Relaxed surfaces of CdZn2TeSe2 (Cc)

Miller indices refer to the conventional cell with roughly a = 12.6 Å, b = 7.3 Å, c = 8.0 Å, beta = 121.5°. A slab's termination, or an adsorbate's site, needn't be the most stable one. Unless it was free, the lattice is the bulk crystal's, which may come from another functional.

A (33-1) slab (10 Cd, 20 Se, 10 Te and 20 Zn atoms), relaxed in r2SCAN+rVV10 with the first 12 atoms held:
60
Lattice="7.2529 0 0 -0.2549 20.4888 0 0 0 23.1053" pbc="T T F"
Cd 5.475 10.308 11.394
Zn 3.061 13.45 11.403
Se 5.354 14.392 11.409
Se 3.131 17.984 11.433
Te 5.703 7.544 11.495
Se 2.917 10.977 11.515
Zn 5.718 3.4 11.59
Cd 2.99 6.892 11.583
Zn 5.312 16.863 11.616
Zn 3.069 20.474 11.623
Se 5.599 0.908 11.711
Te 3.208 4.127 11.702
Te 5.871 14.207 6.964
Se 3.208 4.41 7.123
Se 5.555 0.894 7.175
Te 2.975 10.717 7.168
Se 2.837 17.82 7.261
Se 5.646 7.611 7.358
Cd 5.103 16.704 7.68
Cd 3.417 13.324 7.84
Zn 3.419 20.061 7.762
Zn 5.067 3.131 7.865
Zn 3.578 6.612 7.953
Zn 5.259 9.878 7.98
Cd 1.974 3.537 9.244
Zn 6.754 6.642 9.271
Se 1.819 7.584 9.331
Se 6.833 11.144 9.313
Cd 6.649 0.086 9.418
Te 2.11 0.755 9.426
Se 6.647 4.164 9.417
Zn 1.84 10.09 9.432
Zn 6.738 13.686 9.391
Zn 1.998 17.063 9.429
Se 1.843 14.533 9.546
Te 6.724 17.802 9.616
Se 1.916 0.72 13.531
Se 6.931 4.261 13.529
Te 2.005 14.377 13.597
Cd 1.765 17.199 13.612
Se 6.386 17.835 13.633
Zn 6.533 20.374 13.649
Zn 2.024 10.178 13.714
Cd 6.551 13.721 13.708
Zn 1.902 3.21 13.786
Zn 6.783 6.742 13.751
Se 1.828 7.684 13.822
Te 6.765 10.934 13.807
Zn 3.4 6.357 15.084
Cd 5.225 3.181 15.192
Zn 5.049 9.629 15.212
Zn 3.634 13.2 15.257
Zn 4.928 16.733 15.267
Cd 3.29 20.232 15.345
Se 5.473 7.355 15.713
Se 3.132 10.923 15.74
Se 2.913 4.142 15.797
Te 6.02 0.698 16.024
Se 5.479 14.515 15.951
Te 2.741 17.7 16.191

A (010) slab (6 Cd, 12 Se, 6 Te and 12 Zn atoms), relaxed in r2SCAN+rVV10:
36
Lattice="7.9557 0 0 1.525 10.7623 0 0 0 23.1323" pbc="T T F"
Te 3.255 9.22 6.766
Se 7.639 2.427 7.168
Se 5.481 5.789 7.262
Cd 5.242 10.707 7.785
Zn 1.567 3.516 8.041
Zn 7.454 6.825 7.957
Zn 5.885 3.656 8.344
Cd 0.267 0.192 8.417
Se 1.677 5.898 8.404
Zn 3.886 7.254 8.39
Se 3.654 2.404 8.64
Te 7.447 9.316 8.674
Te 6.644 3.979 10.83
Se 4.366 7.841 10.805
Se 0.939 0.514 11.008
Zn 3.11 1.758 11.009
Cd 0.921 5.65 10.959
Zn 6.538 9.041 11.127
Zn 2.56 9.041 12.005
Se 4.917 0.514 12.125
Zn 7.088 1.758 12.123
Cd 4.899 5.65 12.174
Te 2.666 3.979 12.302
Se 8.344 7.841 12.327
Se 7.632 2.404 14.492
Te 3.469 9.316 14.458
Cd 4.245 0.192 14.715
Se 5.654 5.898 14.728
Zn 7.864 7.254 14.743
Zn 1.907 3.656 14.788
Zn 5.545 3.516 15.092
Zn 3.476 6.825 15.175
Cd 9.22 10.707 15.347
Se 1.503 5.789 15.87
Se 3.661 2.427 15.965
Te 7.233 9.22 16.366

A (30-1) slab (10 Cd, 20 Se, 10 Te and 20 Zn atoms), relaxed in r2SCAN+rVV10 with the first 12 atoms held:
60
Lattice="7.2965 0 0 0 20.4904 0 0 0 23.0246" pbc="T T F"
Cd 6.579 3.391 11.422
Se 4.318 9.551 11.369
Cd 4.366 13.636 11.422
Se 6.627 19.796 11.369
Zn 4.133 7.08 11.463
Zn 6.812 17.325 11.463
Se 4.095 2.547 11.588
Te 6.569 6.158 11.64
Se 6.85 12.792 11.588
Te 4.376 16.403 11.64
Zn 4.275 0.056 11.656
Zn 6.67 10.302 11.656
Te 4.107 2.899 7.111
Te 6.838 13.144 7.111
Se 6.688 6.113 7.155
Se 4.257 16.358 7.155
Se 4.063 9.293 7.309
Se 6.882 19.538 7.309
Cd 4.706 0.32 7.725
Cd 6.238 10.566 7.725
Zn 6.358 3.871 7.85
Zn 4.587 14.116 7.85
Zn 4.678 7.085 7.985
Zn 6.267 17.33 7.985
Se 0.624 2.655 9.243
Se 3.024 12.9 9.243
Zn 0.43 0.162 9.301
Cd 0.701 6.806 9.299
Zn 3.219 10.408 9.301
Cd 2.947 17.052 9.299
Zn 3.077 3.392 9.476
Se 3.181 5.932 9.511
Zn 0.571 13.637 9.476
Se 0.467 16.177 9.511
Te 0.753 9.576 9.566
Te 2.896 19.821 9.566
Se 2.976 6.203 13.484
Se 0.672 16.448 13.484
Zn 3.194 3.719 13.579
Cd 2.984 10.17 13.627
Zn 0.454 13.964 13.579
Cd 0.664 20.415 13.627
Te 0.773 2.723 13.675
Se 0.412 9.436 13.714
Te 2.875 12.969 13.675
Se 3.236 19.682 13.714
Zn 0.581 6.906 13.813
Zn 3.067 17.151 13.813
Zn 4.667 0.554 15.141
Zn 6.277 10.799 15.141
Zn 6.347 3.887 15.171
Cd 4.715 7.171 15.221
Zn 4.598 14.133 15.171
Cd 6.23 17.416 15.221
Se 4.256 2.865 15.598
Se 6.689 13.11 15.598
Se 6.939 6.063 15.881
Se 4.006 16.308 15.881
Te 4.177 9.693 16.121
Te 6.768 19.938 16.121

A (31-1) slab (6 Cd, 12 Se, 6 Te and 12 Zn atoms), relaxed in r2SCAN+rVV10 with the first 12 atoms held:
36
Lattice="8.046 0 0 -1.3788 10.7066 0 0 0 23.0904" pbc="T T F"
Zn 1.186 2.356 10.816
Se 7.234 3.824 10.826
Cd 3.758 5.971 10.896
Se 3.623 10.613 10.905
Te 1.347 7.332 11.091
Zn 5.81 9.416 11.054
Se 0.924 0.179 11.974
Cd 5.451 2.255 11.996
Zn 1.711 9.691 12.147
Te 3.03 3.601 12.18
Zn -0.461 5.834 12.244
Se 5.561 7.298 12.274
Te 5.753 2.09 7.081
Se 2.415 9.203 7.136
Se 0.323 5.241 7.159
Cd -0.029 0.862 7.818
Zn 4.161 7.851 7.854
Zn 2.264 4.237 8.006
Se 4.327 5.49 8.337
Cd 0.8 7.518 8.334
Zn 6.582 4.172 8.436
Te 6.402 8.911 8.53
Zn 4.337 0.422 8.554
Se 2.206 1.903 8.629
Se 2.532 9.219 14.436
Zn 4.641 7.737 14.548
Cd 0.451 0.529 14.605
Se 0.185 5.31 14.553
Te 6.097 2.031 14.747
Zn 2.466 4.071 14.716
Zn 5.992 4.576 15.13
Cd 0.405 7.846 15.12
Zn 3.893 0.811 15.193
Se 4.021 5.678 15.724
Se 2.09 2.041 15.999
Te 6.26 9.051 16.136
